Relaxed structures from a DFT study of Si2Cl6 adsorbed on hydroxylated hexagonal La2O3(0001), with 10.0 OH per nm²

They can include metastable forms and reference structures, such as a clean host or a free molecule. Learned potentials proposed many of the starting structures, and made any amorphous part.

A slab (Cl6H12La36O60Si2), relaxed in r2SCAN+rVV10 with the first 45 atoms held:
116
Lattice="11.7859 0 0 -5.893 10.2069 0 0 0 33" pbc="T T F"
O 1.963 1.134 5
O 5.891 1.134 5
O 9.82 1.134 5
O -0.001 4.536 5
O 3.927 4.536 5
O 7.856 4.536 5
O -1.966 7.938 5
O 1.963 7.938 5
O 5.891 7.938 5
La -0.001 2.267 5.603
La 3.928 2.267 5.603
La 7.856 2.267 5.603
La -1.965 5.67 5.603
La 1.963 5.67 5.603
La 5.892 5.67 5.603
La -3.93 9.072 5.603
La -0.001 9.072 5.603
La 3.928 9.072 5.603
O 3.926 0 7.106
O 7.855 0 7.106
O 11.784 0 7.106
O 1.962 3.402 7.106
O 5.891 3.402 7.106
O 9.82 3.402 7.106
O -0.002 6.805 7.106
O 3.926 6.805 7.106
O 7.855 6.805 7.106
La 1.96 1.131 8.585
La 5.888 1.131 8.585
La 9.817 1.131 8.585
La -0.005 4.533 8.585
La 3.924 4.533 8.585
La 7.853 4.533 8.585
La -1.969 7.936 8.585
La 1.96 7.936 8.585
La 5.888 7.936 8.585
O -0.004 2.265 9.241
O 3.924 2.265 9.241
O 7.853 2.265 9.241
O -1.968 5.668 9.241
O 1.96 5.668 9.241
O 5.889 5.668 9.241
O -3.933 9.07 9.241
O -0.004 9.07 9.241
O 3.924 9.07 9.241
O 5.884 1.028 11.004
O 1.908 1.181 11.014
O 9.869 1.184 11.041
O 5.875 7.946 10.951
O 3.988 4.561 11.101
O 7.771 4.561 11.085
O 0.005 4.561 11.238
O -1.907 7.876 11.165
O 1.933 7.91 11.16
La 3.919 2.208 11.673
La 7.846 2.213 11.7
La -2.051 5.601 11.729
La 5.884 5.793 11.726
La -3.99 9.114 11.702
La 0.001 9.072 11.695
La -0.005 2.232 11.807
La 2.048 5.629 11.756
La 3.999 9.127 11.751
O -5.774 10.009 13.126
O 5.857 2.661 13.259
O 2.479 3.21 13.276
O 9.197 3.272 13.321
O -4.054 7.179 13.284
O 4.087 7.296 13.3
O 3.583 0.053 13.392
O 8.127 0.278 13.524
H 5.896 3.554 13.685
O 1.779 5.849 14.144
O -1.631 5.917 14.096
O 0.05 8.716 14.106
O 5.862 5.138 14.185
O -0.09 2.457 14.364
La 1.901 1.335 14.689
La -2.173 8.07 14.684
La 8.085 4.724 14.804
La 5.893 7.771 14.763
La 5.959 0.774 14.901
La 9.684 1.49 14.911
La 3.704 4.54 14.857
La 2.171 8.012 14.922
La 0.032 4.715 15.205
O 4.081 2.16 15.6
O 7.494 2.48 15.745
O 4.321 9.424 15.664
O -4.158 9.414 15.799
O 3.994 6.575 16.154
O 7.9 6.691 16.208
O -1.914 3.817 16.327
O 1.856 3.605 16.379
O 0.283 7.002 16.467
H 4.235 2.144 16.564
H 4.237 9.292 16.618
H 7.238 2.466 16.682
H -4.002 9.134 16.706
O -1.204 9.22 16.733
O 1.658 9.829 16.703
H -0.522 8.485 16.82
H 3.929 6.733 17.101
H 9.621 3.7 17.248
H -3.784 6.701 17.164
H 2.107 3.39 17.282
H 0.473 6.822 17.395
H -1.075 9.856 17.465
Cl 5.558 1.608 18.149
Cl 10.752 1.419 18.337
Si 1.858 9.817 18.268
Cl 3.478 8.453 18.686
Si 8.909 1.368 19.318
Cl 8.274 3.321 19.267
Cl 0.462 8.907 19.486
Cl 9.24 0.91 21.271

A slab (Cl6H12La36O60Si2), relaxed in r2SCAN+rVV10 with the first 45 atoms held:
116
Lattice="11.7859 0 0 -5.893 10.2069 0 0 0 33" pbc="T T F"
O 1.963 1.134 5
O 5.891 1.134 5
O 9.82 1.134 5
O -0.001 4.536 5
O 3.927 4.536 5
O 7.856 4.536 5
O -1.966 7.938 5
O 1.963 7.938 5
O 5.891 7.938 5
La -0.001 2.267 5.603
La 3.928 2.267 5.603
La 7.856 2.267 5.603
La -1.965 5.67 5.603
La 1.963 5.67 5.603
La 5.892 5.67 5.603
La -3.93 9.072 5.603
La -0.001 9.072 5.603
La 3.928 9.072 5.603
O 3.926 0 7.106
O 7.855 0 7.106
O 11.784 0 7.106
O 1.962 3.402 7.106
O 5.891 3.402 7.106
O 9.82 3.402 7.106
O -0.002 6.805 7.106
O 3.926 6.805 7.106
O 7.855 6.805 7.106
La 1.96 1.131 8.585
La 5.888 1.131 8.585
La 9.817 1.131 8.585
La -0.005 4.533 8.585
La 3.924 4.533 8.585
La 7.853 4.533 8.585
La -1.969 7.936 8.585
La 1.96 7.936 8.585
La 5.888 7.936 8.585
O -0.004 2.265 9.241
O 3.924 2.265 9.241
O 7.853 2.265 9.241
O -1.968 5.668 9.241
O 1.96 5.668 9.241
O 5.889 5.668 9.241
O -3.933 9.07 9.241
O -0.004 9.07 9.241
O 3.924 9.07 9.241
O 5.899 1.044 11.014
O 1.877 1.191 11.046
O 9.884 1.152 11.046
O 5.917 7.928 10.988
O 3.989 4.585 11.054
O 7.817 4.585 11.093
O -1.959 7.888 11.129
O 1.901 7.878 11.118
O -0.015 4.567 11.28
La 3.927 2.233 11.683
La 7.87 2.222 11.672
La 5.87 5.755 11.693
La -0.018 9.066 11.665
La 3.943 9.07 11.74
La -0.016 2.252 11.796
La -2.044 5.631 11.788
La 2.056 5.637 11.77
La -3.966 9.137 11.767
O 5.943 2.815 13.16
O 3.649 0.341 13.333
O 9.262 3.188 13.323
O 4.027 7.129 13.284
O 5.705 9.816 13.296
O 8.12 0.063 13.417
O 2.647 3.318 13.375
O -3.948 7.531 13.52
H 5.911 3.681 13.631
O -0.117 8.603 13.998
O 1.632 5.886 14.125
O 5.991 5.266 14.154
O -1.798 5.746 14.217
O 0.121 2.338 14.289
La 5.875 0.777 14.72
La 9.845 1.306 14.707
La 5.828 7.816 14.684
La 2.242 1.488 14.872
La 3.766 4.788 14.854
La 1.965 8.027 14.927
La 8.049 4.514 14.965
La -2.065 7.908 15.025
La 0.014 4.578 15.158
O 7.641 2.191 15.615
O 4.457 2.582 15.641
O 4.407 9.542 16.059
O -1.929 10.119 16.137
O 3.803 6.788 16.221
O -1.787 3.418 16.322
O -0.057 6.864 16.326
O -4.852 9.857 16.337
O 1.963 3.651 16.367
O 7.757 6.739 16.383
O 1.244 9.763 16.473
H 5.935 9.837 16.48
H 7.644 2.01 16.563
H 4.5 2.533 16.602
H 3.964 9.265 16.867
H -4.406 9.528 17.142
H -1.934 10.018 17.095
H 3.855 6.686 17.179
H 0.715 9.431 17.204
H 9.746 3.409 17.251
H 2.145 3.623 17.31
H -0.114 6.927 17.285
Cl 6.348 4.503 17.531
Si 7.61 6.465 17.956
Cl -3.085 8.437 18.555
Cl -2.684 5.335 18.88
Cl 5.361 9.125 19.241
Cl 4.183 6.13 19.541
Si 5.97 7.17 19.515
Cl 6.76 7.002 21.384

A slab (Cl6H12La36O60Si2), relaxed in r2SCAN+rVV10 with the first 45 atoms held:
116
Lattice="11.7859 0 0 -5.893 10.2069 0 0 0 33" pbc="T T F"
O 1.963 1.134 5
O 5.891 1.134 5
O 9.82 1.134 5
O -0.001 4.536 5
O 3.927 4.536 5
O 7.856 4.536 5
O -1.966 7.938 5
O 1.963 7.938 5
O 5.891 7.938 5
La -0.001 2.267 5.603
La 3.928 2.267 5.603
La 7.856 2.267 5.603
La -1.965 5.67 5.603
La 1.963 5.67 5.603
La 5.892 5.67 5.603
La -3.93 9.072 5.603
La -0.001 9.072 5.603
La 3.928 9.072 5.603
O 3.926 0 7.106
O 7.855 0 7.106
O 11.784 0 7.106
O 1.962 3.402 7.106
O 5.891 3.402 7.106
O 9.82 3.402 7.106
O -0.002 6.805 7.106
O 3.926 6.805 7.106
O 7.855 6.805 7.106
La 1.96 1.131 8.585
La 5.888 1.131 8.585
La 9.817 1.131 8.585
La -0.005 4.533 8.585
La 3.924 4.533 8.585
La 7.853 4.533 8.585
La -1.969 7.936 8.585
La 1.96 7.936 8.585
La 5.888 7.936 8.585
O -0.004 2.265 9.241
O 3.924 2.265 9.241
O 7.853 2.265 9.241
O -1.968 5.668 9.241
O 1.96 5.668 9.241
O 5.889 5.668 9.241
O -3.933 9.07 9.241
O -0.004 9.07 9.241
O 3.924 9.07 9.241
O 5.892 7.934 10.949
O 5.88 1.031 11.04
O 1.887 1.162 11.043
O 9.884 1.165 11.037
O 3.967 4.568 11.08
O 7.793 4.58 11.076
O -1.92 7.9 11.14
O 1.925 7.906 11.116
O 0.017 4.563 11.267
La 3.894 2.227 11.659
La 7.875 2.236 11.67
La -2.043 5.622 11.729
La 5.87 5.778 11.722
La -3.997 9.093 11.739
La 0.007 9.056 11.67
La -0.016 2.241 11.816
La 2.065 5.664 11.779
La 3.982 9.09 11.761
O 5.853 2.848 13.127
O 4.079 7.154 13.22
O 5.903 9.851 13.18
O 2.508 3.222 13.326
O 9.294 3.271 13.282
O -4.01 7.216 13.334
O 8.081 0.326 13.435
O 3.662 0.192 13.456
H 5.912 3.703 13.635
O -1.639 5.887 14.087
O 0.03 8.707 14.087
O 5.918 5.191 14.219
O 1.736 5.872 14.194
O -0.02 2.337 14.358
La 5.917 0.855 14.592
La 5.855 7.806 14.723
La 2.022 1.376 14.803
La 9.698 1.433 14.848
La 3.733 4.618 14.832
La 8.111 4.719 14.799
La -2.096 7.998 14.841
La 0.009 4.621 15.149
La 1.994 7.955 15.147
O 7.502 2.448 15.572
O 4.255 2.284 15.709
O 4.11 9.371 15.725
O -4.223 9.407 15.817
O 4.023 6.555 16.182
O 1.874 3.572 16.346
O -1.892 3.669 16.338
O -3.828 6.671 16.258
O -0.007 6.888 16.304
H 7.32 2.442 16.526
H 4.481 2.305 16.65
H -4.125 9.02 16.693
H 4.075 9.254 16.685
O 1.084 9.918 16.66
O -1.473 9.581 16.791
H -0.478 9.579 16.895
H 3.955 6.772 17.118
H 9.616 3.462 17.235
H -3.772 6.581 17.214
H 2.114 3.505 17.275
H -0.045 6.996 17.261
H -1.822 10.076 17.542
Si 7.39 0.009 18.181
Cl 9.187 1.085 18.434
Cl 6.212 2.019 18.372
Cl 2.686 8.237 18.44
Cl -0.293 7.38 19.768
Si 0.158 9.386 19.951
Cl 4.172 0.036 20.114
Cl 1.129 9.683 21.715

A slab (Cl6H12La36O60Si2), relaxed in r2SCAN+rVV10 with the first 45 atoms held:
116
Lattice="11.7859 0 0 -5.893 10.2069 0 0 0 33" pbc="T T F"
O 1.963 1.134 5
O 5.891 1.134 5
O 9.82 1.134 5
O -0.001 4.536 5
O 3.927 4.536 5
O 7.856 4.536 5
O -1.966 7.938 5
O 1.963 7.938 5
O 5.891 7.938 5
La -0.001 2.267 5.603
La 3.928 2.267 5.603
La 7.856 2.267 5.603
La -1.965 5.67 5.603
La 1.963 5.67 5.603
La 5.892 5.67 5.603
La -3.93 9.072 5.603
La -0.001 9.072 5.603
La 3.928 9.072 5.603
O 3.926 0 7.106
O 7.855 0 7.106
O 11.784 0 7.106
O 1.962 3.402 7.106
O 5.891 3.402 7.106
O 9.82 3.402 7.106
O -0.002 6.805 7.106
O 3.926 6.805 7.106
O 7.855 6.805 7.106
La 1.96 1.131 8.585
La 5.888 1.131 8.585
La 9.817 1.131 8.585
La -0.005 4.533 8.585
La 3.924 4.533 8.585
La 7.853 4.533 8.585
La -1.969 7.936 8.585
La 1.96 7.936 8.585
La 5.888 7.936 8.585
O -0.004 2.265 9.241
O 3.924 2.265 9.241
O 7.853 2.265 9.241
O -1.968 5.668 9.241
O 1.96 5.668 9.241
O 5.889 5.668 9.241
O -3.933 9.07 9.241
O -0.004 9.07 9.241
O 3.924 9.07 9.241
O 5.894 7.942 10.947
O 5.879 1.031 11.031
O 1.888 1.162 11.045
O 9.881 1.161 11.035
O 3.967 4.562 11.082
O 7.785 4.572 11.082
O -1.913 7.907 11.131
O 1.924 7.912 11.124
O 0.021 4.566 11.266
La 3.894 2.222 11.666
La 7.872 2.229 11.675
La -2.046 5.628 11.715
La 5.868 5.783 11.715
La -3.986 9.091 11.74
La 0.006 9.065 11.683
La -0.021 2.245 11.808
La 2.067 5.666 11.773
La 3.986 9.09 11.764
O 5.841 2.805 13.16
O 4.084 7.163 13.218
O 5.939 9.846 13.193
O 2.492 3.223 13.329
O 9.322 3.269 13.258
O -4.017 7.196 13.317
O 8.092 0.327 13.45
O 3.664 0.193 13.473
H 5.899 3.68 13.636
O -1.629 5.916 14.049
O 0.049 8.741 14.118
O 5.897 5.176 14.183
O 1.748 5.876 14.188
O -0.037 2.323 14.348
La 5.926 0.861 14.669
La 8.105 4.732 14.748
La 5.886 7.794 14.705
La 1.993 1.357 14.787
La 3.728 4.612 14.832
La 9.689 1.438 14.853
La -2.065 7.998 14.892
La -0.007 4.616 15.093
La 2.005 7.95 15.136
O 7.473 2.491 15.546
O 4.11 9.348 15.708
O 4.23 2.273 15.759
O -4.124 9.398 15.845
O 4.067 6.564 16.164
O 7.923 6.65 16.231
O -0.104 6.877 16.247
O 1.864 3.591 16.348
O -1.932 3.727 16.275
H 7.513 2.43 16.518
H 4.245 9.011 16.602
H 4.191 2.355 16.717
H -4.221 9.071 16.746
O -1.248 9.63 16.807
O 1.338 10.014 16.764
H -0.278 9.603 17.029
H 3.951 6.715 17.109
H 9.593 3.512 17.177
H 7.932 6.551 17.188
H -0.008 6.984 17.2
H 1.929 3.572 17.307
H -1.686 10.015 17.572
Cl -0.566 1.402 17.941
Cl 2.148 7.699 18.329
Si 1.916 10.023 18.261
Cl 7.902 2.126 18.553
Cl 5.408 8.506 18.746
Si 4.19 10.19 18.97
Cl 0.478 9.908 19.768
Cl 10.143 0.458 20.947

A slab (Cl6H12La36O60Si2), relaxed in r2SCAN+rVV10 with the first 45 atoms held:
116
Lattice="11.7859 0 0 -5.893 10.2069 0 0 0 33" pbc="T T F"
O 1.963 1.134 5
O 5.891 1.134 5
O 9.82 1.134 5
O -0.001 4.536 5
O 3.927 4.536 5
O 7.856 4.536 5
O -1.966 7.938 5
O 1.963 7.938 5
O 5.891 7.938 5
La -0.001 2.267 5.603
La 3.928 2.267 5.603
La 7.856 2.267 5.603
La -1.965 5.67 5.603
La 1.963 5.67 5.603
La 5.892 5.67 5.603
La -3.93 9.072 5.603
La -0.001 9.072 5.603
La 3.928 9.072 5.603
O 3.926 0 7.106
O 7.855 0 7.106
O 11.784 0 7.106
O 1.962 3.402 7.106
O 5.891 3.402 7.106
O 9.82 3.402 7.106
O -0.002 6.805 7.106
O 3.926 6.805 7.106
O 7.855 6.805 7.106
La 1.96 1.131 8.585
La 5.888 1.131 8.585
La 9.817 1.131 8.585
La -0.005 4.533 8.585
La 3.924 4.533 8.585
La 7.853 4.533 8.585
La -1.969 7.936 8.585
La 1.96 7.936 8.585
La 5.888 7.936 8.585
O -0.004 2.265 9.241
O 3.924 2.265 9.241
O 7.853 2.265 9.241
O -1.968 5.668 9.241
O 1.96 5.668 9.241
O 5.889 5.668 9.241
O -3.933 9.07 9.241
O -0.004 9.07 9.241
O 3.924 9.07 9.241
O 5.879 7.926 10.947
O 5.923 1.046 11.02
O 1.917 1.181 11.024
O 9.861 1.16 11.024
O 3.999 4.563 11.065
O 7.802 4.555 11.107
O 1.865 7.866 11.14
O -1.95 7.929 11.155
O 0.003 4.578 11.278
La 0.002 2.245 11.739
La 3.942 2.214 11.71
La 7.888 2.229 11.689
La 5.892 5.772 11.721
La -4.026 9.122 11.729
La -0.017 9.085 11.705
La 3.934 9.066 11.694
La 2.072 5.622 11.781
La -2.055 5.654 11.766
O 5.668 9.873 13.157
O 5.986 2.7 13.281
O 9.384 3.24 13.332
O 2.658 3.307 13.348
O 3.938 7.121 13.267
O -4.078 7.265 13.251
O 8.153 0.047 13.419
O 3.631 0.242 13.416
H 5.894 3.598 13.698
O -1.73 5.89 14.133
O -0.044 8.702 14.137
O 0.187 2.358 14.157
O 5.911 5.166 14.19
O 1.557 5.888 14.222
La 10 1.177 14.605
La 5.839 7.745 14.72
La 2.113 8.049 14.811
La -2.231 8.09 14.818
La 5.968 0.793 14.882
La 2.204 1.452 14.946
La 8.092 4.587 14.868
La 3.695 4.728 14.888
La -0.071 4.482 15.017
O -4.432 9.443 15.608
O 7.901 2.221 15.724
O 4.101 9.293 15.734
O 4.508 2.582 15.769
O 7.744 6.697 16.134
O 3.905 6.65 16.246
O 1.931 3.686 16.319
O -1.779 10.093 16.285
H -4.26 9.334 16.55
H 8.018 2.133 16.678
H 4.341 2.418 16.704
O -1.988 4.545 16.682
H 4.258 9.382 16.681
O -0.869 6.822 16.767
O 1.239 9.542 16.758
H -1.376 5.956 16.959
H 7.895 6.575 17.076
Cl -0.502 1.771 17.217
H 1.629 3.409 17.191
H 3.966 6.82 17.188
H -1.612 9.938 17.22
H -1.805 3.813 17.288
H -0.645 7.235 17.609
Si 1.254 9.709 18.317
Cl 7.385 1.458 18.943
Cl 4.714 8.648 19.047
Cl 2.254 6.432 19.228
Cl -0.542 9.094 19.221
Si 2.74 8.4 19.561
Cl 2.562 8.798 21.547

A slab (H12La36O60), relaxed in r2SCAN+rVV10 with the first 45 atoms held:
108
Lattice="11.7859 0 0 -5.893 10.2069 0 0 0 29" pbc="T T F"
O 1.963 1.134 5
O 5.891 1.134 5
O 9.82 1.134 5
O -0.001 4.536 5
O 3.927 4.536 5
O 7.856 4.536 5
O -1.966 7.938 5
O 1.963 7.938 5
O 5.891 7.938 5
La -0.001 2.267 5.603
La 3.928 2.267 5.603
La 7.856 2.267 5.603
La -1.965 5.67 5.603
La 1.963 5.67 5.603
La 5.892 5.67 5.603
La -3.93 9.072 5.603
La -0.001 9.072 5.603
La 3.928 9.072 5.603
O 3.926 0 7.106
O 7.855 0 7.106
O 11.784 0 7.106
O 1.962 3.402 7.106
O 5.891 3.402 7.106
O 9.82 3.402 7.106
O -0.002 6.805 7.106
O 3.926 6.805 7.106
O 7.855 6.805 7.106
La 1.96 1.131 8.585
La 5.888 1.131 8.585
La 9.817 1.131 8.585
La -0.005 4.533 8.585
La 3.924 4.533 8.585
La 7.853 4.533 8.585
La -1.969 7.936 8.585
La 1.96 7.936 8.585
La 5.888 7.936 8.585
O -0.004 2.265 9.241
O 3.924 2.265 9.241
O 7.853 2.265 9.241
O -1.968 5.668 9.241
O 1.96 5.668 9.241
O 5.889 5.668 9.241
O -3.933 9.07 9.241
O -0.004 9.07 9.241
O 3.924 9.07 9.241
O 5.892 7.919 10.937
O 5.902 1.073 11.009
O 1.896 1.186 11.032
O 9.887 1.163 11.02
O 4.003 4.543 11.081
O 7.811 4.561 11.111
O -1.957 7.932 11.146
O 1.864 7.867 11.11
O 0.001 4.555 11.365
La 3.932 2.216 11.716
La 7.885 2.227 11.69
La 3.926 9.041 11.675
La -4.019 9.114 11.726
La -0.008 9.106 11.695
La -0.009 2.227 11.774
La 2.088 5.642 11.765
La -2.064 5.665 11.757
La 5.89 5.775 11.751
O 3.995 7.043 13.202
O 5.585 9.793 13.226
O 8.155 0.078 13.257
O 5.983 2.744 13.259
O 9.436 3.22 13.346
O -4.093 7.29 13.274
O 3.542 0.194 13.391
O 2.571 3.287 13.382
H 5.917 3.615 13.725
O -1.753 5.888 14.133
O -0.067 8.69 14.054
O 1.576 5.886 14.163
O 5.943 5.185 14.265
O 0.13 2.182 14.367
La 9.888 1.079 14.582
La 5.822 7.791 14.748
La -0.033 4.446 14.82
La -2.221 8.108 14.785
La 2.069 8.095 14.815
La 8.131 4.602 14.913
La 3.696 4.777 14.856
La 6.051 0.774 14.955
La 2.278 1.437 14.96
O -4.401 9.466 15.659
O 7.992 2.347 15.828
O 4.481 2.61 15.801
O 4.264 9.341 15.97
O 7.798 6.711 16.173
O 1.586 9.825 16.219
O 1.815 3.659 16.329
O 3.804 6.642 16.28
O -1.74 10.025 16.358
H 3.463 9.497 16.515
H 7.962 1.751 16.59
H -4.135 9.271 16.564
H 4.347 2.459 16.743
O -1.735 4.531 16.665
O -0.681 6.866 16.672
H -1.14 5.987 16.897
H 3.921 7.236 17.026
H 7.934 6.662 17.123
H -1.313 9.874 17.207
H 1.925 3.833 17.267
H -1.804 3.934 17.413
H -0.317 7.241 17.479
